Relaxed crystal structures

LiCdTeBr (Pmn21), relaxed in r2SCAN:
{"group": "Pmn2_1", "cell": {"a": 4.501, "b": 7.633, "c": 7.282}, "sites": [["Cd", "2a", 0, 0.0567, 0], ["Te", "2a", 0, 0.12, 0.3756], ["Li", "2a", 0, 0.4611, 0.5173], ["Br", "2a", 0, 0.412, 0.8775]]}

Li2Ba2CdTe3F2 (Imm2), relaxed in r2SCAN:
{"group": "Imm2", "cell": {"a": 4.514, "b": 4.565, "c": 26.111}, "sites": [["Ba", "2a", 0, 0, 0.057], ["Ba", "2a", 0, 0, 0.4491], ["Li", "2b", 0, 0.5, 0.1866], ["Li", "2b", 0, 0.5, 0.6913], ["Cd", "2b", 0, 0.5, 0.3163], ["Te", "2a", 0, 0, 0.6251], ["Te", "2a", 0, 0, 0.2506], ["Te", "2a", 0, 0, 0.8836], ["F", "2b", 0, 0.5, 0.004], ["F", "2b", 0, 0.5, 0.5022]]}

Li2Ba2CdTe2SeF2 (Imm2), relaxed in r2SCAN:
{"group": "Imm2", "cell": {"a": 4.415, "b": 4.467, "c": 25.916}, "sites": [["Ba", "2a", 0, 0, 0.057], ["Ba", "2a", 0, 0, 0.4445], ["Li", "2b", 0, 0.5, 0.1747], ["Li", "2b", 0, 0.5, 0.6787], ["Cd", "2b", 0, 0.5, 0.3071], ["Se", "2a", 0, 0, 0.6207], ["Te", "2a", 0, 0, 0.2396], ["Te", "2a", 0, 0, 0.8762], ["F", "2b", 0, 0.5, 0.0015], ["F", "2b", 0, 0.5, 0.5002]]}

Ba2Ag2CdTe2SeF2 (Imm2), relaxed in r2SCAN:
{"group": "Imm2", "cell": {"a": 4.437, "b": 4.48, "c": 26.393}, "sites": [["Ba", "2a", 0, 0, 0.057], ["Ba", "2a", 0, 0, 0.447], ["Ag", "2b", 0, 0.5, 0.1716], ["Ag", "2b", 0, 0.5, 0.6798], ["Cd", "2b", 0, 0.5, 0.312], ["Se", "2a", 0, 0, 0.612], ["Te", "2a", 0, 0, 0.2457], ["Te", "2a", 0, 0, 0.8793], ["F", "2b", 0, 0.5, 0.0019], ["F", "2b", 0, 0.5, 0.5005]]}

Li2MgCdTe2Br2 (Pmc21), relaxed in r2SCAN:
{"group": "Pmc2_1", "cell": {"a": 4.483, "b": 14.949, "c": 7.276}, "sites": [["Cd", "2a", 0, 0.0909, 0], ["Te", "2a", 0, 0.0909, 0.3903], ["Mg", "2b", 0.5, 0.1764, 0.5202], ["Te", "2b", 0.5, 0.1906, 0.8944], ["Br", "2b", 0.5, 0.3459, 0.4144], ["Li", "2b", 0.5, 0.3579, 0.0437], ["Li", "2a", 0, 0.4141, 0.5617], ["Br", "2a", 0, 0.4301, 0.9219]]}

Li3MgCd2Te3Br3 (Pmn21), relaxed in r2SCAN:
{"group": "Pmn2_1", "cell": {"a": 4.509, "b": 22.376, "c": 7.285}, "sites": [["Cd", "2a", 0, 0.033, 0.5068], ["Te", "2a", 0, 0.0314, 0.891], ["Cd", "2a", 0, 0.1522, 0], ["Te", "2a", 0, 0.1538, 0.3903], ["Mg", "2a", 0, 0.7899, 0.0215], ["Te", "2a", 0, 0.7819, 0.3953], ["Br", "2a", 0, 0.6764, 0.9176], ["Li", "2a", 0, 0.6708, 0.5469], ["Li", "2a", 0, 0.3689, 0.5653], ["Br", "2a", 0, 0.3758, 0.9241], ["Br", "2a", 0, 0.4744, 0.4274], ["Li", "2a", 0, 0.4803, 0.0549]]}

Li4MgCd2ZnTe4Br4 (Pmc21), relaxed in r2SCAN:
{"group": "Pmc2_1", "cell": {"a": 4.443, "b": 29.643, "c": 7.221}, "sites": [["Cd", "2a", 0, 0.0414, 0], ["Te", "2a", 0, 0.0498, 0.3878], ["Zn", "2b", 0.5, 0.0908, 0.5011], ["Te", "2b", 0.5, 0.0887, 0.8638], ["Te", "2b", 0.5, 0.176, 0.3853], ["Cd", "2b", 0.5, 0.1783, 0.992], ["Mg", "2a", 0, 0.2209, 0.5143], ["Te", "2a", 0, 0.2298, 0.8899], ["Br", "2a", 0, 0.3071, 0.4079], ["Li", "2a", 0, 0.3137, 0.0378], ["Li", "2b", 0.5, 0.343, 0.5531], ["Br", "2b", 0.5, 0.3493, 0.9138], ["Br", "2b", 0.5, 0.4233, 0.4174], ["Li", "2b", 0.5, 0.4281, 0.0476], ["Li", "2a", 0, 0.4583, 0.5482], ["Br", "2a", 0, 0.4619, 0.9165]]}

Li3MgCd2Te3Br3 (Pmn21), relaxed in r2SCAN:
{"group": "Pmn2_1", "cell": {"a": 4.512, "b": 26.21, "c": 6.2}, "sites": [["Cd", "2a", 0, 0.046, 0.988], ["Te", "2a", 0, 0.9537, 0.7551], ["Cd", "2a", 0, 0.8607, 0.9836], ["Te", "2a", 0, 0.1385, 0.7552], ["Mg", "2a", 0, 0.225, 0.0102], ["Te", "2a", 0, 0.7675, 0.7597], ["Li", "2a", 0, 0.6883, 0.0457], ["Br", "2a", 0, 0.3102, 0.7789], ["Li", "2a", 0, 0.3854, 0.0598], ["Br", "2a", 0, 0.611, 0.7875], ["Li", "2a", 0, 0.5363, 0.0557], ["Br", "2a", 0, 0.4606, 0.7889]]}

Li5Mg2Cd2ZnTe5Br5 (Pmm2), relaxed in r2SCAN:
{"group": "Pmm2", "cell": {"a": 4.453, "b": 21.673, "c": 6.151}, "sites": [["Zn", "1a", 0, 0, 0.008], ["Te", "1c", 0.5, 0, 0.2421], ["Cd", "2h", 0.5, 0.1066, 0.502], ["Te", "2g", 0, 0.1037, 0.7812], ["Mg", "2g", 0, 0.2105, 0.0299], ["Te", "2h", 0.5, 0.2205, 0.2854], ["Li", "2h", 0.5, 0.3167, 0.5679], ["Br", "2g", 0, 0.315, 0.8029], ["Li", "2g", 0, 0.407, 0.082], ["Br", "2h", 0.5, 0.4099, 0.3118], ["Li", "1d", 0.5, 0.5, 0.5807], ["Br", "1b", 0, 0.5, 0.8157]]}

Li6Mg2Cd3ZnTe6Br6 (Pm), relaxed in r2SCAN:
{"group": "Pm", "cell": {"a": 6.18, "b": 4.464, "c": 25.997, "beta": 89.96}, "sites": [["Zn", "1a", 0.008, 0, 0.0002], ["Te", "1b", 0.2401, 0.5, 0], ["Cd", "1b", 0.5054, 0.5, 0.0877], ["Te", "1a", 0.7785, 0, 0.0858], ["Cd", "1a", 0.0017, 0, 0.1806], ["Te", "1b", 0.2783, 0.5, 0.1816], ["Mg", "1b", 0.5305, 0.5, 0.269], ["Te", "1a", 0.7844, 0, 0.2756], ["Li", "1a", 0.0673, 0, 0.3561], ["Br", "1b", 0.3019, 0.5, 0.3552], ["Li", "1b", 0.5832, 0.5, 0.4309], ["Br", "1a", 0.812, 0, 0.4343], ["Li", "1a", 0.08, 0, 0.5099], ["Br", "1b", 0.3143, 0.5, 0.507], ["Li", "1b", 0.5806, 0.5, 0.5834], ["Br", "1a", 0.8146, 0, 0.5866], ["Li", "1a", 0.0831, 0, 0.663], ["Br", "1b", 0.3123, 0.5, 0.6589], ["Li", "1b", 0.5692, 0.5, 0.7367], ["Br", "1a", 0.8023, 0, 0.739], ["Mg", "1a", 0.0304, 0, 0.8256], ["Te", "1b", 0.2842, 0.5, 0.8166], ["Cd", "1b", 0.5016, 0.5, 0.9114], ["Te", "1a", 0.7792, 0, 0.9141]]}

Li5Mg2Cd2ZnTe5Br5 (Pmn21), relaxed in r2SCAN:
{"group": "Pmn2_1", "cell": {"a": 4.448, "b": 43.232, "c": 6.187}, "sites": [["Cd", "2a", 0, 0.0272, 0.003], ["Te", "2a", 0, 0.9705, 0.7769], ["Zn", "2a", 0, 0.9191, 0.0065], ["Te", "2a", 0, 0.0803, 0.7394], ["Cd", "2a", 0, 0.1332, 0.0039], ["Te", "2a", 0, 0.8674, 0.7795], ["Mg", "2a", 0, 0.8114, 0.0037], ["Te", "2a", 0, 0.1892, 0.7681], ["Mg", "2a", 0, 0.2413, 0.0275], ["Te", "2a", 0, 0.7556, 0.784], ["Li", "2a", 0, 0.7066, 0.0611], ["Br", "2a", 0, 0.2932, 0.7997], ["Li", "2a", 0, 0.3388, 0.0798], ["Br", "2a", 0, 0.6594, 0.8095], ["Li", "2a", 0, 0.6143, 0.0797], ["Br", "2a", 0, 0.3848, 0.8136], ["Li", "2a", 0, 0.4307, 0.0806], ["Br", "2a", 0, 0.5684, 0.815], ["Li", "2a", 0, 0.5227, 0.0827], ["Br", "2a", 0, 0.4768, 0.8165]]}
